Relaxed point defects in SrBaCuH4F (Ama2)

Each is one defect in a periodic cell, named by the atoms that it adds and removes. Nearby atoms may have rearranged, and its site needn't be the most stable one. Unless it was free, the lattice is the bulk crystal's, which may come from another functional.

Ba in place of one F atom (Ba9Cu8F7H32Sr8, charge -1), loosely relaxed in r2SCAN+rVV10:
64
Lattice="0 6.927 6.9016 -7.4539 -6.927 2.3005 7.4539 -6.927 2.3005" pbc="T T T"
H 0.563 -2.041 1.845
F -5.663 -5.317 1.94
Ba -1.864 -3.195 1.852
F 1.87 -5.308 2.081
Sr 3.776 -6.806 2.343
Cu 1.987 -1.355 2.299
Sr -3.721 -6.937 2.353
H 0.664 -8.912 3.545
H -0.519 -4.696 3.629
H -2.998 -4.888 3.673
H 1.974 -1.539 3.874
H -1.738 1.378 3.935
H 3.091 -9.318 4.006
H 4.405 -4.755 4.03
H -4.057 -8.953 4.133
H -1.629 -7.082 4.1
Ba -5.311 -3.86 4.132
H 2.139 -6.76 4.196
F -2.362 -1.981 4.23
Sr -0.243 -0.743 4.227
H 5.719 -7.102 4.263
H -5.497 -6.703 4.35
H 6.955 -4.517 4.255
Cu 1.87 -8.316 4.437
Cu -1.67 -5.512 4.422
Ba 1.862 -4.037 4.408
Ba -1.56 -9.869 4.461
Cu 5.718 -5.521 4.618
Ba 0.58 2.411 4.625
H 1.612 0.097 5.884
H -1.641 -5.43 6.013
H 3.03 -2.164 5.961
H 1.806 -8.312 6.052
H -3.035 2.266 6.137
H 0.505 -2.315 6.211
H -1.759 -0.177 6.171
F -1.914 -8.465 6.585
H -4.726 -2.817 6.627
Ba 5.39 -2.733 6.606
Cu 1.801 -1.367 6.637
Sr -3.698 -6.859 6.746
F 1.853 -5.262 6.672
Cu -1.838 1.33 6.73
Sr 3.69 -6.887 6.782
Ba -2.14 -3.049 6.757
Sr 0.017 6.798 6.842
Cu -5.663 -1.497 6.871
H -0.428 2.163 6.93
Sr 0.015 -6.951 6.958
Ba 2.314 3.273 7.057
H 0.497 -9.048 8.245
H 1.996 -1.277 8.223
H -2.041 1.23 8.32
H -3.15 -4.967 8.39
H -5.504 -1.334 8.504
H 5.678 1.469 8.492
H -0.615 -4.611 8.596
H 1.95 -6.892 8.706
H -1.711 -7.043 8.841
Ba 1.858 -3.886 8.943
F -1.885 -1.656 8.939
F 5.397 -1.592 8.968
Sr -0.014 0.021 8.952
Cu -1.851 -5.481 9.188

Ba in place of one F atom (Ba9Cu8F7H32Sr8, charge +2, atomic moments summing to 0.4 μB), loosely relaxed in r2SCAN+rVV10:
64
Lattice="0 6.927 6.9016 -7.4539 -6.927 2.3005 7.4539 -6.927 2.3005" pbc="T T T"
Ba -1.82 -3.205 1.819
H 0.554 -1.949 1.769
F -5.574 -5.283 1.931
F 1.885 -5.312 2.129
Cu 1.908 -1.232 2.325
Sr 3.786 -6.87 2.442
H -2.904 -4.998 3.502
H 0.647 -8.944 3.64
H -0.536 -4.65 3.705
H 1.896 -1.52 3.88
H 3.117 -9.183 4.005
H -4.176 -8.764 4.011
Ba -4.951 -3.754 3.954
H -1.692 1.414 3.971
H -1.619 -7.118 4.115
H 4.383 -4.718 4.104
H 7.037 -4.671 4.112
F -2.521 -2.065 4.24
H 5.698 -7.066 4.318
H 2.112 -6.709 4.263
Sr -0.38 -0.843 4.291
Ba 0.703 2.289 4.268
Cu -1.677 -5.551 4.422
Ba -1.652 -9.787 4.477
Cu 1.819 -8.257 4.48
Ba 1.837 -4.03 4.462
Sr -0.005 -13.79 4.597
H -5.642 -6.534 4.561
Cu 5.691 -5.48 4.656
H 3 -2.034 5.878
H 1.54 0.219 5.926
H -1.745 -5.471 6.009
H 1.696 -8.314 6.087
H -1.869 -0.179 6.145
H -3.157 2.225 6.234
H 0.478 -2.247 6.261
H -0.588 2.458 6.476
H -4.751 -2.857 6.616
Cu 1.781 -1.291 6.631
Cu -1.82 1.359 6.631
F -1.86 -8.554 6.698
Sr 3.644 -6.843 6.722
F 1.801 -5.24 6.721
Ba 5.232 -2.777 6.743
Sr -3.671 -6.928 6.756
Ba -2.09 -3.08 6.766
Cu -5.686 -1.559 6.895
Sr -0.037 -6.918 7.03
Ba 2.227 3.168 7.112
H 2.053 -1.267 8.21
H -1.827 1.238 8.238
H -3.176 -4.894 8.388
H -5.672 -1.414 8.498
H 5.504 1.552 8.498
H -0.64 -4.742 8.595
H 0.303 -8.946 8.673
H 2.103 -6.998 8.713
H -1.896 -7.059 8.863
Ba 1.788 -3.85 8.941
F -1.9 -1.709 8.931
F 5.571 -1.571 8.986
Sr -3.691 -0.013 9.057
Sr 0.019 -0.029 9.052
Cu -1.938 -5.498 9.213

Ba in place of one H atom (Ba9Cu8F8H31Sr8, charge +3), loosely relaxed in r2SCAN+rVV10:
64
Lattice="0 6.927 6.9016 -7.4539 -6.927 2.3005 7.4539 -6.927 2.3005" pbc="T T T"
H 0.692 -2.372 1.621
Ba 1.061 0.301 1.934
F -5.742 -5.378 2.142
F 1.857 -5.151 2.05
Ba -1.83 -2.893 2.065
Sr 0.028 -6.868 2.345
Cu 2.13 -2.159 2.31
H -4.186 -9.152 3.588
H 6.022 -6.889 3.613
H -3.35 -4.894 3.742
H 1.901 -1.499 3.736
H -1.558 1.097 3.672
H -1.934 -7.099 4.065
H 1.871 -6.664 4.088
H -0.74 -4.694 4.05
H 4.335 -4.74 4.099
F 1.734 1.41 4.137
H 0.658 -9.084 4.214
H 3.138 -9.126 4.207
Ba -1.823 -9.847 4.411
Cu 5.69 -5.525 4.419
Ba -5.445 -3.44 4.362
F -1.893 -1.641 4.382
Cu -2.071 -5.556 4.458
Ba 1.822 -4.069 4.542
Cu 1.916 -8.155 4.571
Sr 3.752 -0.103 4.699
Sr -0.063 -0.151 5.114
H -2.058 -5.543 6.059
H -0.593 2.106 6.104
H 1.914 -8.014 6.185
H 3.148 -2.252 6.27
H 0.632 -2.24 6.327
H -3.157 2.175 6.258
H -0.522 -11.387 6.4
H -4.243 -2.081 6.364
Ba 5.572 -3.163 6.577
H -2.013 -0.12 6.645
H 1.952 0.109 6.569
Ba 1.855 2.913 6.568
F -1.826 -8.59 6.671
Sr -0.081 -6.832 6.74
Ba -1.835 -3.06 6.68
F 1.847 -5.223 6.777
Cu 1.919 -1.471 6.946
Cu -5.556 -1.36 6.891
Cu -1.851 1.488 6.882
Sr 3.771 -6.8 6.956
H -3.26 -4.748 8.139
H 5.266 1.588 8.28
H -1.72 1.569 8.45
H 1.863 -1.436 8.537
H -5.672 -1.319 8.535
H -0.598 -4.845 8.624
H 0.535 -8.992 8.677
H -1.932 -6.999 8.723
F 5.477 -1.727 8.795
Sr -3.537 -0.034 8.834
H 1.794 -6.721 8.852
F -1.711 -1.705 8.911
Cu -2.094 -5.381 8.994
Ba 1.871 -3.896 9.108
Sr 3.681 0.043 9.154
Sr -0.309 -6.959 10.488

Ba in place of one H atom (Ba9Cu8F8H31Sr8, charge -1), loosely relaxed in r2SCAN+rVV10:
64
Lattice="0 6.927 6.9016 -7.4539 -6.927 2.3005 7.4539 -6.927 2.3005" pbc="T T T"
H 0.86 -1.963 1.296
F 1.537 -5.32 2.015
H 3.043 -3.4 2.113
Ba -1.829 -2.908 2.146
Cu 2.516 -1.836 2.119
F -5.898 -5.685 2.234
Ba 0.725 0.399 2.23
H -3.107 -4.859 3.532
H 5.768 -6.871 3.733
H 1.727 -1.383 3.678
H -1.626 1.184 3.715
H 0.682 -9.111 3.964
H 1.901 -6.664 4.047
H 4.178 -4.698 3.991
Ba -5.27 -3.582 4.016
H 3.143 -9.159 4.19
H -1.409 -6.942 4.245
H 6.762 -4.326 4.155
F 1.734 1.487 4.319
Ba -1.921 -9.761 4.425
H -0.801 -4.27 4.417
Ba 1.757 -3.934 4.399
F -1.79 -1.47 4.412
Cu 1.899 -8.169 4.503
Cu -1.942 -5.438 4.513
Cu 5.474 -5.423 4.469
Sr 3.674 -0.08 4.631
Sr -0.08 -0.087 5.249
H -4.231 -2.067 5.816
H 1.735 -8.091 6.11
H -2.161 -5.506 6.111
H 3.106 -2.227 6.11
H -0.638 2.194 6.127
H 0.53 -2.13 6.529
Ba 5.531 -3.125 6.582
H 1.997 0.096 6.648
F -1.861 -8.521 6.695
Sr -0.12 -6.789 6.744
F 1.785 -5.228 6.663
Ba -1.958 -3.025 6.672
Cu -5.463 -1.482 6.666
H -2.057 -0.113 6.673
Ba 1.86 2.975 6.717
Sr 3.7 -6.835 6.824
Cu -1.935 1.509 6.889
Cu 1.966 -1.499 6.967
H -5.276 -1.532 8.247
H 4.287 -4.802 8.317
H -3.195 -4.771 8.424
H -0.583 -4.737 8.414
H -1.593 1.532 8.453
H 2.103 -1.531 8.551
H 0.521 -9.052 8.686
H 1.743 -6.81 8.747
H -1.84 -7.038 8.787
F 5.377 -1.728 8.837
F -1.877 -1.669 8.948
Sr -3.621 0.087 9.002
Cu -1.888 -5.431 9.075
Ba 1.909 -4.02 9.145
Sr 3.719 0.176 9.112
Sr 0.034 -0.18 9.175
Sr -0.123 -7.282 10.62
H -1.782 -5.401 10.673

Ba in place of one H atom (Ba9Cu8F8H31Sr8, charge +2, atomic moments summing to 0.4 μB), loosely relaxed in r2SCAN+rVV10:
64
Lattice="0 6.927 6.9016 -7.4539 -6.927 2.3005 7.4539 -6.927 2.3005" pbc="T T T"
Ba 1.122 0.13 1.827
H 0.904 -2.579 1.936
Ba -1.773 -2.901 2.038
F -5.7 -5.359 2.13
F 1.762 -5.365 2.075
Sr -0.025 -6.955 2.323
Sr 3.649 -6.913 2.365
Cu 2.438 -2.225 2.48
H -4.204 -8.51 3.573
H 6.02 -7.008 3.697
H -1.467 1.153 3.708
H -3.359 -4.872 3.75
H 1.893 -1.424 3.801
H -1.85 -7.064 4.023
H -0.816 -4.566 4.022
F 1.762 1.385 4.034
H 3.171 -9.062 4.091
H 1.704 -6.723 4.208
H 0.653 -9.213 4.301
H 4.251 -5.006 4.286
F -1.869 -1.609 4.346
Ba -1.95 -9.807 4.351
Cu 5.732 -5.605 4.446
Cu -2.06 -5.534 4.431
Ba -5.538 -3.539 4.394
Ba 1.728 -4.077 4.53
Cu 1.893 -8.238 4.601
Sr 3.766 -0.13 4.641
Sr 0.003 -0.112 5.084
H -2.007 -5.563 6.034
H -0.515 2.17 6.113
H -0.564 -11.495 6.227
H 1.983 -8.103 6.217
H 3.147 -2.292 6.311
H -3.124 2.212 6.267
H 0.611 -2.206 6.388
H -4.324 -2.165 6.496
H 1.999 0.113 6.536
Ba 5.574 -3.152 6.559
Ba -1.853 -3.061 6.607
H -1.992 -0.083 6.581
F -1.753 -8.595 6.653
Sr -0.032 -6.854 6.692
F 1.874 -5.244 6.817
Cu -1.794 1.521 6.84
Ba 1.952 2.931 6.757
Sr 3.809 -6.761 6.877
Cu 1.939 -1.459 6.949
Cu -5.638 -1.359 6.902
H -3.281 -4.722 8.012
H 5.059 1.61 8.212
H -1.694 1.557 8.419
H 0.462 -8.859 8.549
H 1.869 -1.423 8.543
H -5.856 -1.328 8.549
H -1.896 -6.945 8.647
H -0.639 -4.771 8.708
Sr -3.581 0.007 8.732
F -1.788 -1.712 8.832
F 5.494 -1.674 8.751
H 1.876 -6.707 8.917
Cu -2.162 -5.342 8.936
Ba 1.872 -3.886 9.101
Sr -0.366 -6.811 10.488

Ba in place of one Cu atom (Ba9Cu7F8H32Sr8, charge +1), loosely relaxed in r2SCAN+rVV10:
64
Lattice="0 6.927 6.9016 -7.4539 -6.927 2.3005 7.4539 -6.927 2.3005" pbc="T T T"
Sr -0.019 -0.037 0.075
H 3.092 -2.362 1.745
H 0.639 -2.39 1.805
H -1.7 -0.162 1.945
Ba -1.859 -2.984 2.183
F -5.596 -5.342 2.29
Cu 1.866 -1.467 2.286
Sr -3.729 -6.98 2.38
Sr -0.077 -6.957 2.365
Sr 3.796 -6.958 2.384
H -0.593 -4.922 3.709
H 4.306 -4.942 3.724
Ba 1.858 -4.112 3.943
H -3.154 -4.698 4.017
H 6.873 -4.677 4.029
H 1.885 -1.455 3.959
H 0.602 -9.154 4.139
H 3.102 -9.173 4.149
H 1.85 -6.725 4.126
H -2.036 -7.087 4.244
F 1.842 1.773 4.204
H -5.605 -6.841 4.3
F -2.229 -1.576 4.305
Ba -5.583 -3.715 4.405
Sr -0.073 0.054 4.351
Ba -1.887 -9.892 4.526
Cu -1.851 -5.508 4.521
Cu 5.579 -5.51 4.527
Cu 1.856 -8.234 4.619
H 3.783 -2.502 5.104
H 0.028 -2.468 5.204
H -1.719 -5.382 6.099
H 5.484 -5.391 6.112
H 1.835 0.2 6.14
H 1.879 -8.136 6.224
H -3.145 2.262 6.22
H -0.616 2.274 6.228
H -4.356 -2.034 6.277
H -1.673 -0.122 6.429
Ba 1.951 -2.171 6.533
H 5.292 -0.151 6.487
F -1.474 -8.469 6.616
Sr -3.638 -6.838 6.646
Ba -2.025 -2.903 6.65
Ba 5.801 -2.906 6.643
Ba 1.878 2.898 6.602
F 1.86 -4.879 6.66
Cu -1.855 1.432 6.838
Sr 0.078 -6.723 6.946
Cu -5.595 -1.279 6.94
Sr 3.678 -6.729 6.953
H -3.112 -4.713 8.425
H -1.942 1.415 8.433
H 5.627 1.44 8.434
H 0.636 -8.922 8.519
H -0.584 -4.726 8.535
H -5.614 -1.422 8.526
F 1.862 1.427 8.726
H 1.858 -1.457 8.774
H 1.88 -6.641 8.861
F -1.845 -1.708 8.99
F 5.57 -1.699 8.982
Cu -1.894 -5.513 9.14
Ba 1.848 -4.046 9.42

Sr in place of one F atom (Ba8Cu8F7H32Sr9, charge -1), loosely relaxed in r2SCAN+rVV10:
64
Lattice="0 6.927 6.9016 -7.4539 -6.927 2.3005 7.4539 -6.927 2.3005" pbc="T T T"
H 0.707 -2.025 1.672
Ba -1.686 -3.085 2.002
F 1.744 -5.381 2.236
Sr 3.8 -6.875 2.316
Cu 1.849 -1.111 2.438
H 0.696 -8.976 3.487
H 4.356 -4.705 3.606
H -3.033 -4.893 3.708
H 6.9 -4.857 3.833
H -1.588 -7.104 4.043
H -5.67 -6.644 4.018
H -0.529 -4.62 3.966
Ba -5.517 -4.015 3.989
H 1.73 -1.317 4.003
H 3.125 -9.33 4.088
H 5.629 -7.099 4.202
H 2.228 -6.803 4.289
F -2.092 -1.819 4.261
Cu 1.848 -8.354 4.428
Ba -1.501 -9.826 4.514
Cu -1.736 -5.572 4.456
Cu 5.559 -5.498 4.485
Ba 1.933 -3.928 4.515
Sr -0.308 -0.201 4.486
H -4.006 -8.513 4.558
Sr 1.456 2.714 5.065
H -4.49 -2.416 5.883
H -0.669 1.831 5.907
H 1.511 -8.433 5.994
H -1.835 -5.581 6.056
H 5.274 -5.443 6.05
H 3.133 -2.153 6.159
H 1.76 0.258 6.163
H -3.19 2.16 6.184
H 0.492 -2.141 6.372
H -2.113 -0.305 6.424
F 1.778 -5.296 6.64
F -1.809 -8.605 6.746
Sr 3.568 -7.05 6.714
Ba -2.127 -3.111 6.68
Cu -5.548 -1.473 6.696
Cu 1.852 -1.301 6.726
Cu -1.97 1.268 6.714
Ba 5.629 -2.998 6.78
Sr -3.664 -7.014 6.858
Sr -0.048 -6.906 6.984
Ba 2.657 3.388 7.739
H 0.609 -9.229 8.349
H -5.335 -1.714 8.285
H 2.018 -1.302 8.325
H -1.829 1.363 8.301
H -3.247 -4.944 8.408
H -0.63 -4.705 8.476
H 1.847 -6.839 8.71
F -5.602 1.536 8.682
H -1.741 -7.094 8.887
Ba 1.867 -3.891 8.854
F -2.063 -1.81 8.989
F 5.444 -1.669 9.001
Sr -0.016 -0.081 8.958
Sr -7.409 -0.154 9.082
Sr -3.673 0.031 9.142
Cu -1.878 -5.502 9.171
H -1.763 -5.421 10.751

Sr in place of one H atom (Ba8Cu8F8H31Sr9, charge +1), loosely relaxed in r2SCAN+rVV10:
64
Lattice="0 6.927 6.9016 -7.4539 -6.927 2.3005 7.4539 -6.927 2.3005" pbc="T T T"
H 0.834 -1.841 1.233
F 1.601 -5.37 1.989
H 2.933 -3.343 2.131
Ba -1.705 -2.835 2.084
Cu 2.388 -1.803 2.121
Sr 0.798 0.43 2.177
F -5.863 -5.545 2.328
H 1.484 -1.395 3.597
H 5.979 -6.888 3.689
H -1.528 1.139 3.714
H -3.208 -4.731 3.752
H 1.945 -6.717 4.04
H 0.648 -9.12 4.08
H -1.64 -6.973 4.105
H 4.246 -4.813 4.14
H 3.145 -9.255 4.236
H -0.751 -4.396 4.211
H 6.84 -4.377 4.159
F 1.658 1.503 4.167
Ba -5.486 -3.506 4.257
Ba -2.016 -9.774 4.417
Ba 1.793 -3.976 4.4
F -1.859 -1.561 4.38
Cu 1.934 -8.22 4.501
Cu 5.622 -5.494 4.459
Cu -1.947 -5.445 4.495
Sr 3.673 -0.104 4.556
Sr -0.075 -0.108 5.223
H -4.242 -2 5.885
H 1.858 -8.06 6.11
H -2.088 -5.517 6.091
H 3.107 -2.246 6.107
H -3.182 2.2 6.234
H -0.627 2.192 6.207
Ba 5.535 -3.123 6.571
H 0.539 -2.177 6.562
H 2.008 0.087 6.557
F -1.823 -8.541 6.68
Sr -0.081 -6.801 6.715
F 1.863 -5.195 6.699
Ba -1.989 -3.022 6.665
Cu -5.453 -1.405 6.72
H -2.058 -0.097 6.658
Ba 1.885 2.947 6.704
Sr 3.746 -6.785 6.858
Cu 1.967 -1.496 6.946
Cu -1.916 1.501 6.933
H -3.198 -4.797 8.345
H -0.585 -4.788 8.344
H -5.302 -1.525 8.284
H 2.07 -1.509 8.536
H -1.739 1.571 8.505
H 0.568 -9 8.596
H -1.83 -7.058 8.768
H 1.764 -6.742 8.803
F 5.426 -1.737 8.817
F -1.858 -1.72 8.922
Cu -1.892 -5.447 9.019
Ba 1.812 -3.988 9.123
Sr -3.625 0.045 9.084
Sr 3.737 0.155 9.082
Sr 0.002 -0.136 9.187
Sr -0.116 -7.211 10.632
H -1.809 -5.369 10.616

Sr in place of one H atom (Ba8Cu8F8H31Sr9, charge +3), loosely relaxed in r2SCAN+rVV10:
64
Lattice="0 6.927 6.9016 -7.4539 -6.927 2.3005 7.4539 -6.927 2.3005" pbc="T T T"
H 0.637 -2.025 1.356
F 1.822 -5.099 2.036
Ba -1.774 -2.863 2.083
Sr 0.848 0.428 2.079
Cu 2.022 -2.018 2.199
Sr 0.015 -6.862 2.353
F -5.792 -5.572 2.358
H -4.196 -9.18 3.626
H 1.732 -1.391 3.63
H 6.025 -6.903 3.658
H -1.543 1.106 3.681
H -3.262 -4.81 3.774
H -0.69 -4.716 4.033
H -1.932 -7.09 4.115
H 1.888 -6.671 4.059
H 4.312 -4.749 4.061
H 6.906 -4.464 4.135
F 1.691 1.401 4.089
H 3.14 -9.161 4.217
H 0.668 -9.121 4.17
Ba -5.444 -3.479 4.309
Ba -1.807 -9.878 4.409
Cu 5.644 -5.528 4.429
F -1.856 -1.627 4.4
Cu 1.911 -8.17 4.543
Cu -2.024 -5.536 4.501
Ba 1.832 -4.021 4.528
Sr 3.749 -0.086 4.663
Sr -0.086 -0.137 5.181
H -2.024 -5.523 6.097
H 1.9 -8.033 6.154
H 3.147 -2.214 6.206
H -4.215 -2.064 6.167
H -0.6 2.125 6.175
H -3.161 2.176 6.212
H 0.628 -2.232 6.328
Ba 1.861 2.923 6.543
Ba 5.562 -3.147 6.577
H 1.968 0.11 6.569
F -1.846 -8.589 6.654
Ba -1.845 -3.054 6.71
H -2.042 -0.117 6.681
Sr -0.067 -6.835 6.766
F 1.857 -5.21 6.758
Cu -5.496 -1.396 6.819
Sr 3.765 -6.811 6.938
Cu 1.927 -1.476 6.947
Cu -1.89 1.494 6.905
H -3.23 -4.787 8.224
H 5.395 1.529 8.317
H -5.519 -1.44 8.426
H 1.876 -1.469 8.534
H -1.795 1.577 8.477
H -0.573 -4.844 8.59
H 0.561 -9.012 8.651
H -1.885 -7.046 8.747
F 5.437 -1.751 8.814
H 1.794 -6.738 8.855
F -1.733 -1.697 8.942
Cu -2.019 -5.436 9.026
Sr -3.587 -0.035 8.952
Sr 3.686 0.052 9.122
Ba 1.863 -3.949 9.151
Sr -0.22 -7.098 10.587

Sr in place of one H atom (Ba8Cu8F8H31Sr9, charge -1), loosely relaxed in r2SCAN+rVV10:
64
Lattice="0 6.927 6.9016 -7.4539 -6.927 2.3005 7.4539 -6.927 2.3005" pbc="T T T"
H 0.856 -1.861 1.272
F 1.608 -5.35 2.019
H 2.966 -3.304 2.149
Ba -1.829 -2.902 2.145
Cu 2.438 -1.757 2.142
Sr 0.726 0.4 2.218
F -5.99 -5.698 2.362
H -3.091 -4.85 3.551
H 1.582 -1.35 3.636
H 5.937 -6.889 3.678
H -1.569 1.143 3.678
H 0.666 -9.093 3.995
H 4.257 -4.742 4.019
H 1.939 -6.698 4.072
H 6.863 -4.384 4.148
Ba -5.251 -3.615 4.098
H 3.112 -9.296 4.195
F 1.65 1.492 4.19
H -1.398 -6.941 4.269
Ba -1.95 -9.762 4.415
Cu 5.584 -5.469 4.423
H -0.77 -4.265 4.389
Ba 1.786 -3.945 4.418
F -1.826 -1.487 4.404
Cu 1.942 -8.208 4.511
Cu -1.917 -5.429 4.527
Sr 3.659 -0.068 4.575
Sr -0.082 -0.074 5.228
H -4.231 -2.08 5.894
H 1.778 -8.113 6.124
H -2.123 -5.493 6.126
H 3.134 -2.195 6.086
H -0.633 2.204 6.149
H 0.589 -2.16 6.375
Ba 5.531 -3.139 6.565
H 1.999 0.107 6.593
F -1.866 -8.539 6.686
F 1.789 -5.221 6.683
Ba -1.901 -3.004 6.696
Cu -5.48 -1.469 6.683
H -2.06 -0.101 6.657
Ba 1.867 2.976 6.72
Sr -0.107 -6.811 6.755
Sr 3.705 -6.827 6.852
Cu 1.963 -1.491 6.94
Cu -1.95 1.517 6.894
H 4.293 -4.773 8.296
H -5.345 -1.526 8.268
H -3.207 -4.743 8.377
H -0.592 -4.753 8.456
H 2.062 -1.535 8.521
H -1.605 1.54 8.46
H 0.483 -8.975 8.658
H -1.888 -7.036 8.776
H 1.777 -6.785 8.795
F 5.358 -1.758 8.826
F -1.889 -1.644 8.961
Sr -3.662 0.107 9.032
Cu -1.933 -5.433 9.07
Sr 3.714 0.132 9.115
Ba 1.911 -4.015 9.195
Sr 0.024 -0.156 9.202
Sr -0.163 -7.261 10.625
H -1.87 -5.386 10.665

Sr in place of one H atom (Ba8Cu8F8H31Sr9, charge +2, atomic moments summing to 0.3 μB), loosely relaxed in r2SCAN+rVV10:
64
Lattice="0 6.927 6.9016 -7.4539 -6.927 2.3005 7.4539 -6.927 2.3005" pbc="T T T"
H 0.756 -1.799 1.221
F 1.697 -5.332 1.997
H 2.975 -3.162 2.042
Ba -1.718 -2.827 2.086
Cu 2.117 -1.868 2.165
Sr 0.794 0.528 2.151
F -5.842 -5.534 2.33
H 1.544 -1.326 3.607
H 6.01 -6.87 3.666
H -3.238 -4.776 3.736
H -1.525 1.133 3.672
H 1.941 -6.703 4.033
H 0.65 -9.104 4.086
H -1.72 -6.992 4.099
H 4.253 -4.779 4.06
H 6.837 -4.364 4.138
H 3.152 -9.225 4.244
H -0.744 -4.449 4.203
F 1.673 1.49 4.161
Ba -5.455 -3.444 4.266
Ba -1.933 -9.822 4.416
Cu 5.602 -5.485 4.425
Ba 1.799 -4.01 4.424
F -1.863 -1.584 4.386
Cu 1.93 -8.202 4.502
Cu -1.973 -5.455 4.493
Sr 3.684 -0.096 4.608
Sr -0.083 -0.14 5.198
H -4.215 -2 5.925
H 1.856 -8.027 6.113
H -2.109 -5.515 6.09
H 3.111 -2.237 6.098
H -0.629 2.151 6.129
H -3.18 2.191 6.261
H -6.862 -2.12 6.394
H 0.563 -2.214 6.506
Ba 5.535 -3.124 6.571
H 1.978 0.079 6.555
Ba 1.837 2.896 6.643
F -1.848 -8.548 6.657
Sr -0.089 -6.794 6.724
F 1.863 -5.202 6.719
Ba -1.966 -3.032 6.696
H -2.042 -0.105 6.678
Cu -5.428 -1.417 6.756
Sr 3.752 -6.794 6.89
Cu 1.961 -1.504 6.942
Cu -1.884 1.502 6.91
H -5.26 -1.537 8.333
H -3.221 -4.824 8.362
H -0.599 -4.805 8.396
H 2.046 -1.513 8.529
H -1.694 1.587 8.48
H -1.846 -7.075 8.772
H 1.786 -6.755 8.837
F 5.458 -1.756 8.822
Cu -1.921 -5.468 9.044
F -1.854 -1.716 8.955
Sr -3.591 0.067 9.033
Ba 1.815 -3.981 9.13
Sr 3.746 0.101 9.084
Sr 0.023 -0.098 9.198
Sr -0.117 -7.205 10.619
H -1.832 -5.394 10.635

Sr in place of one Cu atom (Ba8Cu7F8H32Sr9, charge +1), loosely relaxed in r2SCAN+rVV10:
64
Lattice="0 6.927 6.9016 -7.4539 -6.927 2.3005 7.4539 -6.927 2.3005" pbc="T T T"
Sr -0.033 -0.04 0.067
H 0.64 -2.384 1.811
H 3.105 -2.344 1.764
F 1.858 -5.488 1.852
Ba -1.831 -3 2.173
F -5.599 -5.349 2.27
Cu 1.867 -1.462 2.299
Sr -3.723 -6.981 2.392
Sr -0.074 -6.96 2.359
Sr 3.781 -6.962 2.37
H -0.586 -4.915 3.73
H 4.306 -4.915 3.743
H -3.151 -4.702 4
H 6.873 -4.683 4.016
Ba 1.857 -4.083 3.996
H 1.885 -1.453 3.967
H 0.609 -9.114 4.087
H 3.112 -9.127 4.106
H 1.854 -6.715 4.141
H -2.013 -7.091 4.238
H 5.738 -7.091 4.237
F 1.838 1.758 4.243
H -5.618 -6.837 4.297
F -2.21 -1.581 4.301
Ba -5.588 -3.759 4.412
Sr -0.07 0.037 4.352
Ba -1.875 -9.912 4.494
Cu -1.853 -5.511 4.523
Cu 5.579 -5.511 4.524
Cu 1.859 -8.229 4.627
H 0.044 -2.431 5.273
H 3.705 -2.441 5.287
H -1.74 -5.395 6.103
H 5.502 -5.408 6.111
H 1.873 -8.149 6.223
H -4.349 -2.042 6.246
H 1.881 0.148 6.163
H -3.136 2.215 6.224
H -0.606 2.268 6.243
H -1.648 -0.137 6.436
Sr 1.875 -2.113 6.462
F -1.523 -8.485 6.609
Ba 5.793 -2.924 6.646
Ba 1.878 2.906 6.634
Sr -3.633 -6.875 6.677
F 1.847 -4.653 6.692
Ba -2.019 -2.914 6.65
Cu -1.845 1.416 6.839
Sr 0.047 -6.735 6.946
Sr 3.696 -6.739 6.942
Cu -5.594 -1.287 6.906
H -3.116 -4.734 8.434
H -1.927 1.399 8.437
H 5.599 1.423 8.444
H 0.624 -8.928 8.496
H -5.608 -1.417 8.495
H -0.584 -4.724 8.572
H 1.848 -1.521 8.631
H -2.064 -7.08 8.769
H 1.876 -6.651 8.791
F -1.851 -1.712 8.985
F 5.558 -1.708 8.979
Cu -1.893 -5.52 9.149
Ba 1.868 -4.053 9.383

Cu in place of one F atom (Ba8Cu9F7H32Sr8, charge -2), relaxed in r2SCAN+rVV10:
64
Lattice="0 6.927 6.9016 -7.4539 -6.927 2.3005 7.4539 -6.927 2.3005" pbc="T T T"
H 0.576 -2.095 1.643
H 3.156 -2.123 1.83
F -5.636 -5.357 1.878
Ba -1.846 -2.975 2.073
F 1.871 -5.43 2.196
Cu 1.827 -1.327 2.32
H 0.613 -9.115 3.777
H 3.155 -9.104 3.807
H -0.556 -4.766 3.795
H 4.292 -4.771 3.788
H -3.083 -4.74 3.792
H 6.825 -4.724 3.846
H 1.799 -1.366 3.913
H -1.843 -7.097 4.111
H 5.569 -7.111 4.06
H -5.603 -6.734 4.131
Ba -5.584 -3.912 4.105
H 1.837 -6.762 4.165
F -1.883 -1.666 4.326
Ba -1.811 -9.95 4.382
Cu 1.872 -8.324 4.437
Ba 1.879 -3.937 4.418
Cu 5.55 -5.554 4.451
Cu -1.827 -5.53 4.481
Sr -0.064 0.065 4.673
H -4.331 -2.023 5.88
H 1.9 -8.33 6.029
H 5.492 -5.551 6.059
H -1.743 -5.516 6.081
H -3.116 2.182 6.142
H 0.556 -2.255 6.314
H 3.183 -2.251 6.357
H 1.872 0.144 6.373
H -1.962 -0.179 6.512
H -0.554 2.095 6.509
F -1.857 -8.599 6.615
F 1.861 -5.274 6.61
Cu -5.612 -4.416 6.716
Ba -2.159 -3.072 6.685
Ba 5.937 -3.097 6.657
Cu -5.59 -1.505 6.726
Sr 0.025 -6.947 6.827
Cu 1.858 -1.417 6.821
Sr -3.673 -6.893 6.913
Sr 3.711 -6.932 6.866
Cu -1.949 1.384 6.906
Ba 1.936 2.958 7.046
H 0.614 -8.925 8.139
H -5.576 -1.56 8.321
H 1.844 -1.384 8.427
H -2.032 1.413 8.491
H 5.704 1.367 8.472
H -0.599 -4.656 8.558
H 1.859 -6.808 8.737
H -3.136 -4.857 8.681
H -1.712 -7.105 8.77
Ba 1.887 -3.929 8.894
F -1.991 -1.716 8.944
F 5.636 -1.737 8.893
Sr -7.435 -0.069 9.147
Sr 3.772 -0.059 9.111
Sr -0.069 -0.032 9.12
Cu -1.783 -5.557 9.179
Sr -3.775 -0.032 9.205
